Relaxed structures: Fm-3m Au(110) on P63/mmc MnTe(0001)

5 cells of Au(110) on 4 of MnTe(0001), with [001] along [2-1-10]; the film is strained by +0.0% and −2.0% in the plane and +1.5% along its normal. The learned potential PET-MAD placed the film on the substrate, for up to three pairs of terminations. DFT then relaxed up to 6 Å on each side of the interface, with the rest of the substrate held and the rest of the film rigid, and the same atoms of each slab alone.

The interface (Au40Mn28Te28), relaxed in r2SCAN+rVV10:
96
Lattice="-2.0563 3.5617 0 -12.3379 -7.1233 0 0 0 48" pbc="T T F"
Te -10.568 -6.098 6.589
Te -4.399 -2.536 6.589
Mn -10.694 -3.793 8.136
Mn -4.526 -0.231 8.136
Mn -12.123 -6.995 8.586
Mn -5.954 -3.433 8.586
Te -8.201 -4.733 9.791
Te -2.032 -1.171 9.791
Te -12.343 -4.749 10.314
Te -6.174 -1.188 10.314
Mn -10.188 -3.497 11.731
Mn -4.019 0.064 11.731
Mn -6.263 -3.613 11.862
Mn -0.094 -0.051 11.862
Te -10.282 -5.936 13.536
Te -8.225 -2.374 13.536
Te -4.113 -2.374 13.536
Te -2.056 1.187 13.536
Mn -10.282 -3.562 15.178
Mn -6.169 -3.562 15.178
Mn -4.113 0 15.178
Mn 0 0 15.178
Te -12.338 -4.749 16.821
Te -8.225 -4.749 16.821
Te -6.169 -1.187 16.821
Te -2.056 -1.187 16.821
Mn -10.282 -3.562 18.464
Mn -6.169 -3.562 18.464
Mn -4.113 0 18.464
Mn 0 0 18.464
Te -10.282 -5.936 20.107
Te -8.225 -2.374 20.107
Te -4.113 -2.374 20.107
Te -2.056 1.187 20.107
Mn -10.282 -3.562 21.75
Mn -6.169 -3.562 21.75
Mn -4.113 0 21.75
Mn 0 0 21.75
Te -12.338 -4.749 23.393
Te -8.225 -4.749 23.393
Te -6.169 -1.187 23.393
Te -2.056 -1.187 23.393
Mn -6.097 -3.519 25.046
Mn -10.322 -3.587 25.098
Mn -4.123 -0.007 25.113
Mn -0.01 -0.002 25.136
Te -12.358 -2.389 26.592
Te -6.102 1.224 26.599
Te -8.289 -2.418 26.87
Te -2.084 1.165 27.142
Mn -8.037 0.101 28.028
Mn -14.173 -3.441 28.478
Te -11.192 -4.096 29.45
Mn -8.753 -2.688 29.696
Te -5.723 -0.937 29.746
Mn -3.127 0.558 29.692
Au -8.389 -0.103 30.669
Au -3.053 2.975 30.865
Au -5.417 1.611 31.029
Au -13.069 -2.806 31.064
Au -10.683 -1.429 31.204
Au -13.258 -5.291 32.515
Au -8.306 -2.433 32.555
Au -5.861 -1.025 32.558
Au -3.355 0.425 32.587
Au -10.813 -3.879 32.697
Au -8.112 0.051 34.003
Au -3.176 2.902 34.028
Au -13.086 -2.819 34.092
Au -10.581 -1.373 34.127
Au -5.649 1.473 34.052
Au -13.284 -5.309 35.518
Au -8.311 -2.438 35.513
Au -5.861 -1.024 35.485
Au -3.393 0.401 35.514
Au -10.807 -3.879 35.556
Au -13.064 -2.808 37.007
Au -10.596 -1.383 37.007
Au -8.129 0.041 37.007
Au -5.661 1.466 37.007
Au -3.193 2.891 37.007
Au -13.265 -5.3 38.446
Au -10.797 -3.875 38.446
Au -8.329 -2.45 38.446
Au -5.862 -1.026 38.446
Au -3.394 0.399 38.446
Au -13.059 -2.81 40.034
Au -10.592 -1.386 40.034
Au -8.124 0.039 40.034
Au -5.656 1.464 40.034
Au -3.189 2.888 40.034
Au -13.264 -5.304 41.33
Au -10.797 -3.88 41.33
Au -8.329 -2.455 41.33
Au -5.862 -1.03 41.33
Au -3.394 0.394 41.33

The strained slab of Fm-3m Au(110) alone (Au40), relaxed in r2SCAN+rVV10:
40
Lattice="-2.0563 3.5617 0 -12.3379 -7.1233 0 0 0 24" pbc="T T F"
Au -13.066 -2.812 6.945
Au -10.598 -1.387 6.945
Au -8.13 0.038 6.945
Au -5.663 1.462 6.945
Au -3.195 2.887 6.945
Au -13.272 -5.305 8.246
Au -10.804 -3.88 8.246
Au -8.336 -2.455 8.246
Au -5.869 -1.031 8.246
Au -3.401 0.394 8.246
Au -13.067 -2.811 9.818
Au -10.6 -1.386 9.818
Au -8.132 0.038 9.818
Au -5.664 1.463 9.818
Au -3.197 2.888 9.818
Au -13.273 -5.304 11.238
Au -10.805 -3.879 11.238
Au -8.338 -2.455 11.238
Au -5.87 -1.03 11.238
Au -3.402 0.395 11.238
Au -13.067 -2.811 12.753
Au -10.6 -1.386 12.753
Au -8.132 0.039 12.753
Au -5.665 1.463 12.753
Au -3.197 2.888 12.753
Au -13.268 -5.302 14.192
Au -10.8 -3.877 14.192
Au -8.333 -2.453 14.192
Au -5.865 -1.028 14.192
Au -3.398 0.396 14.192
Au -13.063 -2.813 15.78
Au -10.595 -1.388 15.78
Au -8.127 0.037 15.78
Au -5.66 1.461 15.78
Au -3.192 2.886 15.78
Au -13.268 -5.307 17.076
Au -10.8 -3.882 17.076
Au -8.333 -2.458 17.076
Au -5.865 -1.033 17.076
Au -3.397 0.392 17.076
